Relaxed structures: amorphous SiO2/HfO2 with an oxide layer of 50% In and 50% P

Each slab has the added oxide between SiO2 below and HfO2 above. Learned potentials melted, quenched and relaxed it. DFT then relaxed only its middle, for up to 12 steps.

A slab (Hf24In4O112P4Si24), relaxed in r2SCAN:
168
Lattice="10.5 0 0 0 10.5 0 0 0 30" pbc="T T F"
O 3.696 0.195 5.37
O 1.957 2.213 5.408
O 0.95 10.071 5.457
O 6.264 9.827 5.57
O 7.103 7.134 5.743
Si 2.177 0.62 5.83
O 6.562 4.452 5.838
O 9.173 5.46 5.834
O 8.821 9.131 5.753
O 1.336 4.87 5.924
O 0.394 7.495 6.085
Si 5.102 0.3 6.226
O 3.919 3.954 6.183
Si 7.304 8.705 6.198
Si 10.387 9.056 6.241
O 5.554 1.892 6.346
Si 2.313 3.588 6.274
Si 7.601 5.665 6.28
Si 0.138 5.901 6.435
Si 5.445 3.518 6.64
O 2.238 0.575 7.439
O 4.855 10.169 7.711
O 2.057 3.175 7.822
O 6.982 8.707 7.812
O 10.259 9.547 7.784
O 7.612 5.646 7.903
O 0.058 5.784 8.049
O 5.776 3.847 8.23
Si 1.889 1.726 8.506
O 4.657 7.613 8.616
Si 5.565 8.991 8.576
O 0.335 1.472 8.902
O 1.828 7.706 8.89
Si 6.919 4.729 9.034
Si 10.296 10.442 9.112
O 2.747 5.581 9.209
Si 1.153 6.191 9.196
Si 3.3 7.133 9.365
O 3.036 1.617 9.646
O 8.875 0.069 9.908
O 8.034 4.002 9.927
O 5.858 9.512 10.037
O 5.825 5.285 10.167
O 0.895 9.932 10.236
O 0.482 6.005 10.612
O 3.486 7.519 10.938
Si 3.501 1.728 11.189
O 4.031 3.287 11.412
Si 8.652 0.574 11.458
Si 8.015 3.667 11.545
Si 5.213 4.466 11.465
O 4.675 0.66 11.647
O 8.554 2.158 11.612
Si 5.777 9.94 11.576
Si 1.052 10.47 11.761
O 2.112 1.225 11.95
O 7.271 10.407 12.021
O 6.466 3.652 12.078
O 10.024 0.215 12.287
Si 4.344 7.311 12.273
O 8.805 4.716 12.431
O 4.775 5.746 12.403
O 5.402 8.545 12.37
In 0.162 5.428 12.492
O 1.667 9.297 12.677
O 1.009 3.624 13.222
O 3.365 7.497 13.604
O 0.771 6.952 13.708
Si 1.816 8.138 13.758
P 1.563 3.265 14.571
O 3.106 3.3 14.566
O 4.752 9.728 14.941
O 5.728 1.572 15.122
O 1.086 1.916 15.127
O 2.039 8.848 15.244
O 5.875 4.785 15.267
Hf 4.764 3.237 15.649
O 1.113 4.399 15.556
O 6.076 7.488 15.844
In 3.985 7.896 15.754
P 5.108 0.362 15.868
In 1.83 0.24 16.09
Si 6.478 5.929 16.227
O 8.076 5.854 16.348
O 3.758 0.958 16.44
O 3.221 6.016 16.383
Si 1.672 5.55 16.59
O 0.594 6.699 16.715
O 8.39 8.694 16.888
O 6.099 10.49 16.974
Hf 9.244 7.031 17.406
O 4.481 3.435 17.525
O 0.482 9.941 17.456
Hf 6.588 8.611 17.625
O 5.702 5.905 17.669
O 4.412 8.588 17.75
O 1.934 4.696 17.965
Hf 4.106 5.109 18.495
O 9.699 5.195 18.573
O 7.485 3.748 18.822
O 7.639 7.167 18.878
P 0.581 9.483 18.91
O 2.168 1.915 19.142
O 10.317 8.12 19.144
O 2.041 9.331 19.294
P 8.768 4.298 19.381
O 3.265 6.783 19.396
Hf 1.23 3.633 19.48
O 9.7 3.026 19.639
Hf 3.899 8.698 19.662
O 6.099 8.976 19.746
O 10.479 0.031 19.843
O 6.295 1.543 19.834
O 3.079 4.083 20.243
O 5.555 5.172 20.225
Hf 6.415 3.342 20.638
Hf 6.577 6.946 20.611
O 8.389 5.108 20.665
O 0.727 5.184 20.794
O 4.101 10.481 20.793
Hf 3.041 1.694 20.892
Hf 10.024 6.802 20.944
Hf 6.281 0.105 21.079
Hf 9.601 1.343 21.066
In 2.673 5.974 21.183
O 8.207 10.482 21.264
O 4.725 7.692 21.405
O 1.093 2.307 21.461
O 8.215 7.639 21.521
O 1.148 7.701 21.54
O 4.725 2.619 21.554
O 8.073 2.641 21.56
O 2.883 1.253 23.126
O 6.388 1.253 23.126
O 9.886 1.252 23.127
O 2.891 6.504 23.126
O 6.392 6.503 23.123
O 9.888 6.502 23.125
O 2.892 3.78 23.326
O 6.393 3.782 23.323
O 9.891 3.781 23.325
O 2.89 9.032 23.321
O 6.389 9.031 23.318
O 9.891 9.03 23.321
Hf 1.14 2.669 23.612
Hf 4.643 2.671 23.611
Hf 8.141 2.668 23.613
Hf 1.141 7.92 23.608
Hf 4.64 7.919 23.606
Hf 8.14 7.919 23.605
Hf 2.889 0.006 24.711
Hf 6.389 0.003 24.71
Hf 9.889 0.005 24.711
Hf 2.892 5.255 24.713
Hf 6.393 5.258 24.711
Hf 9.891 5.255 24.713
O 1.137 1.3 25.085
O 4.637 1.301 25.083
O 8.139 1.302 25.087
O 1.14 4.109 25.14
O 4.644 4.111 25.137
O 8.141 4.112 25.137
O 1.141 6.55 25.081
O 4.643 6.551 25.08
O 8.14 6.554 25.084
O 1.139 9.36 25.133
O 4.64 9.359 25.134
O 8.137 9.36 25.13

A slab (Hf24In4O112P4Si24), relaxed in r2SCAN:
168
Lattice="10.5 0 0 0 10.5 0 0 0 30" pbc="T T F"
O 8.274 3.358 5.342
O 6.327 1.685 5.423
O 5.627 4.313 5.657
O 10.084 5.055 5.751
O 4.597 10.316 5.783
O 1.891 0.118 5.882
Si 6.782 3.162 5.913
O 0.167 2.249 6.056
Si 9.652 3.538 6.197
O 1.067 7.062 6.204
O 9.02 7.674 6.223
O 9.786 10.264 6.183
O 7.184 9.766 6.285
Si 5.993 0.391 6.351
O 3.271 8.268 6.423
O 3.303 5.57 6.498
Si 3.222 9.884 6.503
Si 0.534 0.724 6.585
Si 10.114 6.482 6.561
Si 8.67 9.215 6.713
Si 4.653 4.762 6.923
Si 2.508 6.942 6.915
O 6.888 3.154 7.542
O 4.352 3.371 7.759
O 9.363 3.619 7.781
O 5.704 0.952 7.875
O 5.41 5.811 7.888
O 3.261 10.345 8.055
O 0.81 0.624 8.215
O 9.987 6.098 8.153
Si 5.638 2.513 8.348
O 8.748 9.251 8.335
O 2.224 7.022 8.508
Si 9.175 4.836 8.819
O 6.569 7.898 8.833
Si 2.168 0.381 9.105
O 7.698 5.417 9.084
Si 6.348 6.304 9.088
Si 7.788 8.756 9.535
O 2.641 1.801 9.791
O 5.847 2.901 9.887
Si 1.877 6.787 10.011
O 1.786 5.199 10.211
O 9.779 4.429 10.277
O 5.576 5.647 10.4
O 1.962 9.877 10.379
O 7.524 10.111 10.39
O 0.426 7.381 10.518
O 8.217 7.618 10.632
Si 5.394 4.095 10.909
O 2.998 7.53 10.923
Si 2.715 2.599 11.216
O 3.83 3.788 11.219
Si 0.62 4.603 11.17
O 1.248 3.193 11.641
Si 2.468 8.914 11.614
O 5.489 0.517 11.687
Si 6.93 10.309 11.889
O 6.277 3.873 12.246
Si 0.207 7.31 12.151
Si 7.846 7.546 12.221
O 3.121 1.595 12.4
O 0.419 5.683 12.412
O 6.775 8.738 12.474
O 3.601 9.564 12.513
O 1.284 8.421 12.645
Si 4.264 0.525 12.773
O 7.227 6.199 12.792
O 9.327 7.752 12.867
O 7.705 0.456 13.138
Si 7.096 4.691 13.389
O 8.562 4.098 13.705
O 4.828 0.793 14.245
O 2.472 3.798 14.616
O 6.191 4.697 14.743
In 6.508 10.247 14.691
O 5.311 8.536 14.971
O 2.743 9.07 15.035
In 4.257 4.826 15.069
O 3.586 6.727 15.246
In 9.638 3.986 15.367
P 3.928 8.207 15.519
O 2.289 1.455 15.682
O 9.791 5.991 15.839
P 2.32 2.939 15.885
O 8.49 2.462 16.214
O 7.71 0.057 16.363
O 10.209 0.575 16.352
In 1.573 10.091 16.352
O 0.922 3.386 16.565
P 8.82 1.038 16.724
O 3.587 3.402 16.72
O 0.227 8.167 16.813
P 9.62 7.081 16.867
O 8.194 7.628 16.948
O 3.943 8.465 17.031
O 8.748 1.279 18.285
O 9.913 6.525 18.321
O 1.923 9.778 18.442
O 5.763 1.821 18.603
O 2.335 1.895 18.579
O 5.859 4.294 18.647
O 5.759 7.039 18.624
O 9.286 3.964 18.675
O 5.816 9.573 18.704
Hf 0.729 3.158 18.836
O 2.314 4.411 18.777
O 2.338 7.204 18.821
Hf 7.397 8.314 18.793
Hf 4.069 3.046 18.909
O 9.275 9.228 18.874
Hf 7.447 2.968 18.99
Hf 0.605 8.228 19.049
Hf 4.136 8.204 18.975
Hf 2.226 0.484 20.102
O 0.351 1.55 20.07
Hf 5.844 5.656 20.143
O 7.743 6.766 20.09
Hf 9.216 0.268 20.184
Hf 5.751 0.454 20.164
Hf 9.359 5.508 20.158
Hf 2.341 5.753 20.25
O 4 1.576 20.384
O 7.556 1.578 20.443
O 0.476 6.79 20.526
O 4.131 6.777 20.504
O 3.916 9.566 20.53
O 0.557 4.237 20.608
O 4.109 4.264 20.6
O 7.556 4.269 20.621
O 7.474 9.516 20.625
O 0.592 9.564 20.659
O 2.287 0.163 22.289
O 5.788 0.167 22.29
O 9.279 0.167 22.29
O 2.287 5.414 22.294
O 5.789 5.418 22.295
O 9.28 5.419 22.296
O 2.29 2.888 22.484
O 5.792 2.89 22.49
O 9.29 2.892 22.488
O 2.29 8.137 22.486
O 5.79 8.14 22.49
O 9.289 8.14 22.488
Hf 0.54 4.003 22.776
Hf 4.04 4.003 22.776
Hf 7.54 4.008 22.779
Hf 0.54 9.252 22.772
Hf 4.042 9.252 22.773
Hf 7.539 9.257 22.776
Hf 2.29 1.416 23.872
Hf 5.791 1.417 23.875
Hf 9.289 1.418 23.874
Hf 2.29 6.667 23.876
Hf 5.791 6.668 23.88
Hf 9.288 6.669 23.879
O 0.537 0.122 24.241
O 4.039 0.122 24.244
O 0.538 5.373 24.247
O 4.04 5.372 24.249
O 7.538 0.124 24.252
O 0.541 2.563 24.301
O 4.039 2.563 24.302
O 7.541 2.565 24.302
O 7.537 5.375 24.257
O 0.54 7.815 24.302
O 4.039 7.815 24.303
O 7.541 7.816 24.304

A slab (Hf24In4O112P4Si24), relaxed in r2SCAN:
168
Lattice="10.5 0 0 0 10.5 0 0 0 30" pbc="T T F"
O 10.432 10.447 5.186
O 2.629 0.649 5.287
O 0.204 5.222 5.284
O 7.85 9.579 5.31
O 2.8 4.302 5.404
O 0.784 2.546 5.465
O 5.471 4.987 5.516
O 8.093 5.905 5.475
O 9.876 7.841 5.638
O 6.049 7.687 5.669
O 5.212 10.276 5.683
Si 1.084 0.961 5.768
Si 1.238 4.073 5.865
Si 9.383 9.387 5.879
O 4.524 2.376 6
Si 6.55 6.152 5.982
Si 9.622 6.257 5.985
Si 4.257 4.004 6.099
Si 6.425 9.243 6.067
Si 4.026 0.804 6.156
O 1.032 0.646 7.356
O 1.184 4.244 7.477
O 9.28 9.691 7.485
O 6.723 6.075 7.577
O 9.85 6.064 7.603
O 3.598 0.367 7.689
O 4.113 4.438 7.657
O 6.734 9.429 7.669
Si 8.024 10.09 8.433
Si 2.177 0.593 8.478
O 7.815 1.216 8.523
Si 0.467 5.274 8.497
O 5.628 2.714 8.803
O 1.623 6.308 8.993
Si 4.727 4.026 9.1
Si 6.402 6.46 9.098
O 5.378 7.725 9.163
O 2.28 1.883 9.394
O 1.727 9.875 9.452
Si 6.882 2.039 9.559
O 5.644 5.18 9.725
O 10.435 4.53 9.85
O 8.032 9.629 9.97
O 7.636 6.772 10.111
O 3.671 3.753 10.293
O 7.951 2.838 10.54
Si 1.919 6.8 10.507
Si 4.76 8.142 10.594
Si 2.784 2.506 10.789
O 3.39 7.327 10.758
O 4.417 9.712 10.753
O 6.166 1.334 10.871
O 0.813 7.905 10.886
Si 1.065 9.493 10.886
O 10.176 10.186 11.247
Si 0.649 4.372 11.301
O 1.429 2.989 11.532
O 1.727 5.554 11.513
Si 8.617 9.845 11.486
Si 7.328 7.149 11.691
O 3.577 1.506 11.78
O 5.797 7.709 11.753
Si 7.312 2.021 11.855
O 2.103 9.908 12.043
Si 3.634 10.402 11.989
O 8.29 8.396 12.176
O 8.107 0.666 12.317
O 10.129 4.563 12.561
O 7.399 5.806 12.577
O 6.884 3.123 12.93
O 4.957 4.959 13.295
Si 6.54 4.676 13.435
O 4.306 9.868 13.387
P 0.017 5.157 13.956
O 10.242 6.639 13.957
O 2.919 7.825 14.087
O 1.512 4.91 14.348
In 3.514 5.765 14.416
P 3.603 9.101 14.599
O 7.081 4.745 14.937
O 9.785 4.261 14.963
O 9.744 9.883 15.197
O 2.66 10.159 15.188
In 10.023 7.964 15.559
O 4.655 8.744 15.628
O 1.13 1.783 15.747
O 5.255 1.387 15.853
O 3.217 3.403 15.964
O 7.728 2.159 16.105
Hf 3.17 1.422 16.298
In 1.076 3.773 16.306
O 8.851 6.368 16.251
O 3.765 5.96 16.422
Hf 8.177 4.154 16.459
O 6.505 7.203 16.556
Hf 0.194 0.233 16.699
P 6.338 1.984 16.748
O 6.024 3.481 17.168
P 7.777 6.834 17.262
O 0.509 8.699 17.305
Hf 4.631 7.574 17.376
O 9.918 3.999 17.581
O 1.975 0.597 17.794
Hf 3.943 4.283 17.799
O 6.471 1.176 18.049
O 8.371 8.027 17.962
O 3.884 2.117 18.116
O 7.57 5.501 18.067
O 9.652 0.957 18.179
O 1.966 4.458 18.156
O 3.088 8.463 18.274
O 4.922 5.905 18.645
O 5.55 8.55 18.987
O 10.351 6.399 19.325
Hf 0.653 8.171 19.293
Hf 2.594 1.346 19.536
Hf 0.329 4.454 19.49
In 7.542 8.725 19.699
Hf 5.734 1.918 19.82
O 4.667 3.667 19.773
Hf 6.258 5.052 19.954
O 9.597 9.405 19.968
O 4.292 0.378 20.071
Hf 9.333 1.057 20.083
O 9.692 2.968 20.111
Hf 3.804 8.842 20.084
O 7.127 3.271 20.154
O 1.812 3.038 20.321
O 2.203 7.271 20.303
O 1.843 10.097 20.301
O 7.357 0.353 20.397
O 7.29 6.808 20.529
O 5.456 8.792 21.699
O 0.233 1.256 21.917
O 0.459 5.052 21.873
O 5.598 5.341 21.886
O 5.705 1.642 22.111
O 2.97 5.145 22.113
O 0.449 8.512 22.084
O 2.893 8.607 22.054
O 2.91 1.489 22.2
Hf 2.07 3.353 22.341
Hf 6.897 10.302 22.347
O 8.165 4.846 22.403
Hf 1.863 6.808 22.36
Hf 1.781 10.304 22.424
Hf 7.106 6.672 22.531
O 8.141 8.698 22.574
O 8.216 1.214 22.999
Hf 7.017 3.151 23.489
Hf 4.38 8.58 23.468
Hf 9.744 5.031 23.587
Hf 4.5 5.281 23.622
Hf 9.802 8.373 23.625
Hf 4.432 1.394 23.721
Hf 9.977 1.694 23.72
O 3.656 3.358 23.792
O 0.741 3.357 23.867
O 0.55 6.783 23.929
O 5.729 7.11 23.905
O 5.675 10.117 23.917
O 8.61 6.724 24.048
O 3.237 6.898 23.958
O 3.126 10.241 24.03
O 0.148 10.268 24.073
O 8.828 3.304 24.429
O 6.188 4.637 24.409
O 5.958 2.084 24.729

A slab (Hf24In4O112P4Si24), relaxed in r2SCAN:
168
Lattice="10.5 0 0 0 10.5 0 0 0 30" pbc="T T F"
O 8.019 7.15 5.423
O 6.321 9.27 5.529
O 5.318 6.712 5.675
O 4.869 4.063 5.816
O 8.17 0.663 5.879
Si 6.573 7.713 6.001
O 5.598 1.404 6.051
O 0.346 6.641 6.071
O 3.066 2.214 6.229
Si 6.651 0.181 6.315
O 2.818 5.676 6.322
Si 4.449 5.534 6.416
O 0.367 1.914 6.467
Si 4.62 2.615 6.548
Si 9.285 6.987 6.462
O 8.524 3.012 6.648
Si 9.27 1.555 6.744
O 1.88 10.378 6.794
Si 1.857 1.486 7.026
Si 1.638 6.504 7.072
O 9.398 8.479 7.114
O 8.886 5.684 7.344
O 2.342 7.92 7.392
O 6.735 7.722 7.621
Si 8.494 4.187 7.76
O 6.513 10.289 7.913
O 4.791 5.529 8.011
Si 1.972 9.331 8.027
O 9.37 0.597 8.067
O 4.869 2.918 8.15
Si 9.541 9.507 8.37
O 7.057 4.287 8.461
O 1.124 5.967 8.539
O 2.27 1.735 8.614
Si 6.81 8.898 8.731
O 9.59 3.572 8.788
Si 5.484 4.293 8.805
O 0.569 9.319 8.863
O 3.149 9.835 9.019
O 8.34 9.045 9.348
Si 3.012 0.82 9.751
O 5.902 8.639 10.022
Si 1.101 5.452 10.096
O 1.754 3.935 10.312
Si 9.338 3.858 10.388
O 5.334 4.346 10.403
O 4.444 1.147 10.47
O 10.028 5.316 10.526
O 1.912 1.17 10.924
O 7.86 3.965 10.997
O 10.134 2.622 11.087
O 6.795 6.405 11.093
Si 1.258 2.639 11.181
O 1.7 6.477 11.173
Si 6.539 4.835 11.411
Si 6.154 7.852 11.431
Si 4.857 1.18 12.064
O 4.654 7.694 12.071
O 6.508 1.447 12.289
O 7.117 8.658 12.428
O 4.364 10.227 12.65
O 1.568 2.901 12.744
O 4.122 2.31 12.903
In 0.857 6.934 12.949
Si 3.75 8.757 12.898
O 6.193 4.639 12.95
O 2.182 8.527 12.959
O 10.233 4.977 13.158
O 8.574 3.064 13.476
Si 7.418 1.854 13.58
In 8.307 9.009 13.969
P 9.624 4.015 14.12
In 4.873 3.72 14.155
O 8.125 0.559 14.258
Si 1.652 2.521 14.262
O 9.882 7.694 14.319
O 3.861 5.826 14.526
O 4.214 8.424 14.506
O 6.429 2.313 14.804
O 0.149 3.036 14.831
O 1.835 1.084 14.955
O 2.803 3.402 15.057
P 4.437 7.079 15.17
O 9.077 4.731 15.366
O 5.944 6.925 15.435
O 1.236 5.81 15.62
O 6.973 9.3 15.716
Hf 6.633 0.757 16.255
Hf 10 6.651 16.253
O 4.675 0.998 16.389
O 4.895 4.232 16.383
Hf 2.786 5.053 16.49
O 3.727 7.105 16.549
Si 6.759 7.9 16.537
Hf 2.85 1.521 16.628
O 8.151 7.202 16.605
O 8.227 1.749 17.007
O 7.293 4.416 17.072
Hf 9.305 3.487 17.232
O 0.068 8.158 17.454
O 2.647 3.303 17.588
P 5.901 4.29 17.553
O 5.873 8.119 17.841
O 0.274 2.324 17.855
O 9.875 5.347 17.879
O 6.642 0.35 18.272
O 2.369 0.625 18.345
O 2.564 6.058 18.347
O 5.396 5.547 18.391
Hf 4.232 7.318 18.637
O 5.739 3.23 18.664
O 9.335 9.908 18.794
P 10.027 8.534 18.867
Hf 8.425 1.207 19.032
O 8.691 3.299 19.183
Hf 1.715 2.493 19.336
O 9.079 7.468 19.386
O 3.915 9.001 19.631
O 0.818 8.731 19.711
O 0.644 4.013 19.949
Hf 9.234 5.32 19.917
In 5.487 0.096 19.998
O 3.39 3.783 20.133
Hf 2.077 5.382 20.207
Hf 2.189 10.122 20.158
Hf 5.352 4.57 20.28
O 0.78 1.1 20.5
O 7.266 5.504 20.45
O 4.096 6.288 20.517
O 3.739 1.023 20.617
O 7.258 1.122 20.617
O 0.388 6.32 20.706
O 2.138 5.037 22.267
O 5.633 5.039 22.269
O 9.143 5.041 22.269
O 2.133 10.288 22.262
O 5.643 10.289 22.263
O 9.138 10.291 22.262
O 2.142 2.316 22.45
O 5.636 2.317 22.455
O 9.139 2.316 22.455
O 2.139 7.563 22.46
O 5.638 7.565 22.457
O 9.136 7.565 22.458
Hf 0.39 1.197 22.742
Hf 3.888 1.199 22.741
Hf 7.388 1.2 22.743
Hf 7.387 6.449 22.749
Hf 0.387 6.446 22.752
Hf 3.888 6.446 22.752
Hf 2.14 3.781 23.848
Hf 9.141 3.782 23.848
Hf 2.138 9.032 23.846
Hf 5.639 9.034 23.846
Hf 9.138 9.036 23.847
Hf 5.637 3.782 23.85
O 0.392 5.075 24.226
O 3.884 5.072 24.226
O 7.388 5.075 24.22
O 0.387 10.326 24.217
O 3.886 10.323 24.209
O 7.39 10.328 24.218
O 0.392 2.632 24.268
O 3.888 2.629 24.275
O 7.388 2.635 24.271
O 0.386 7.885 24.275
O 3.89 7.883 24.278
O 7.386 7.886 24.275

A slab (Hf24In4O112P4Si24), relaxed in r2SCAN:
168
Lattice="10.5 0 0 0 10.5 0 0 0 30" pbc="T T F"
O 5.676 0.878 5.302
O 5.989 3.707 5.434
O 4.788 8.552 5.518
O 7.83 5.786 5.71
O 5.156 6.067 6.064
Si 5.198 10.013 6.121
Si 5.959 2.256 6.184
Si 6.423 5.077 6.21
O -0.001 6.681 6.157
O 2.629 6.923 6.196
Si 4.192 7.309 6.424
O 2.158 2.069 6.578
O 1.403 4.589 6.573
Si 8.938 6.659 6.564
O 8.448 8.192 6.557
O 8.978 0.225 6.792
O 7.445 2.252 6.807
O 3.774 10.405 6.79
Si 1.363 6.176 6.897
O 10.113 2.678 7.1
O 6.44 9.789 7.142
O 4.737 2.256 7.284
Si 1.163 3.161 7.26
Si 3.377 1.341 7.374
Si 8.837 1.728 7.405
Si 8.029 9.513 7.35
O 6.666 4.734 7.804
O 4.245 7.67 8.022
O 8.926 6.031 8.075
O 1.363 6.406 8.525
O 6.693 7.176 8.645
O 1.645 3.34 8.816
Si 7.486 5.762 8.758
O 2.813 1.052 8.871
O 8.643 1.626 9.012
O 8.263 9.516 8.96
Si 5.213 7.354 9.262
Si 2.045 2.147 9.831
O 4.817 5.872 9.799
Si 8.198 0.31 9.891
O 5.144 8.699 10.146
Si 1.497 6.538 10.171
O 7.677 5.484 10.365
O 0.321 7.663 10.403
O 0.714 1.569 10.522
O 6.755 0.331 10.611
O 2.939 7.014 10.88
O 9.491 10.397 10.911
O 1.262 5.118 11.005
O 2.793 2.86 11.052
Si 5.62 9.804 11.217
Si 4.256 6.05 11.313
Si 10.263 8.773 11.435
O 8.869 2.29 11.648
Si 10.178 1.264 11.702
O 4.384 0.111 11.886
Si 2.226 4.131 11.932
Si 7.202 5.569 11.943
O 5.72 6.263 12.045
O 8.854 8.335 12.047
O 3.643 4.882 12.181
O 7.137 3.965 12.345
O 0.937 9.268 12.33
O 6.243 8.905 12.384
P 8.092 2.869 12.925
O 8.133 6.255 13.089
O 0.045 0.998 13.184
O 1.72 3.702 13.396
Si 4.065 0.461 13.46
O 7.262 1.769 13.529
Si 8.669 7.753 13.579
O 4.41 2.017 13.762
O 9.12 3.52 13.815
Si 6.004 8.782 13.965
O 2.675 10.479 14.037
O 4.954 7.603 14.304
O 10.003 8.181 14.338
Hf 0.742 9.884 14.331
O 5.339 10.239 14.367
O 7.467 8.418 14.5
In 3.229 3.471 14.765
O 4.159 5.333 14.846
O 2.657 7.393 15.247
In 5.955 1.796 15.315
P 4.062 6.762 15.302
O 10.345 0.797 15.632
In 9.579 2.767 15.704
O 7.553 2.672 16.216
O 4.329 2.768 16.323
O 1.264 9.338 16.303
O 9.969 4.84 16.368
O 4.494 7.036 16.738
O 4.284 9.797 16.919
Hf 2.844 8.358 17.136
O 6.245 0.838 17.328
Hf 0.49 0.411 17.529
O 1.802 1.931 17.562
P 9.38 5.286 17.687
O 9.691 2.246 17.817
O 7.943 4.794 17.947
P 5.24 10.358 17.981
O 9.554 6.764 18.111
Hf 7.522 2.645 18.249
In 3.831 2.708 18.382
O 2.174 7.12 18.62
O 5.973 9.181 18.628
O 9.702 9.595 18.61
O 1.965 9.657 18.636
O 2.444 4.334 18.744
O 5.771 3.504 18.884
O 10.095 4.589 18.913
O 4.416 0.649 18.998
Hf 0.903 2.932 19.201
Hf 0.496 8.085 19.221
O 7.933 1.381 19.697
O 0.393 1.086 19.848
O 4.697 6.615 20.03
O 2.677 2.027 20.07
Hf 5.877 4.976 20.34
Hf 2.464 5.526 20.306
O 7.341 6.612 20.321
Hf 2.535 0.109 20.379
Hf 9.15 0.054 20.355
Hf 5.901 8.233 20.388
Hf 9.111 5.623 20.507
O 0.435 6.625 20.557
O 7.767 4.115 20.836
O 0.881 4.098 20.907
O 4.074 4.297 20.914
O 7.689 9.205 20.9
O 0.708 9.291 20.872
O 4.142 9.253 20.875
O 2.412 0.084 22.514
O 5.912 0.087 22.515
O 9.404 0.089 22.515
O 2.413 5.334 22.513
O 5.91 5.337 22.513
O 9.404 5.338 22.514
O 2.417 2.808 22.705
O 5.917 2.81 22.711
O 9.416 2.812 22.711
O 2.417 8.058 22.706
O 5.917 8.061 22.711
O 9.415 8.062 22.711
Hf 0.666 3.924 22.997
Hf 4.166 3.925 22.998
Hf 7.665 3.928 23
Hf 0.667 9.174 22.998
Hf 4.168 9.175 22.999
Hf 7.665 9.178 23.002
Hf 2.417 1.339 24.098
Hf 5.916 1.34 24.1
Hf 9.415 1.342 24.1
Hf 2.417 6.588 24.096
Hf 5.917 6.588 24.099
Hf 9.415 6.591 24.099
O 0.663 0.045 24.467
O 4.167 0.045 24.47
O 7.662 0.049 24.475
O 0.669 2.486 24.524
O 4.164 2.487 24.525
O 7.667 2.49 24.526
O 0.663 5.295 24.465
O 4.166 5.294 24.469
O 7.661 5.298 24.472
O 0.669 7.736 24.523
O 4.166 7.736 24.525
O 7.668 7.739 24.527
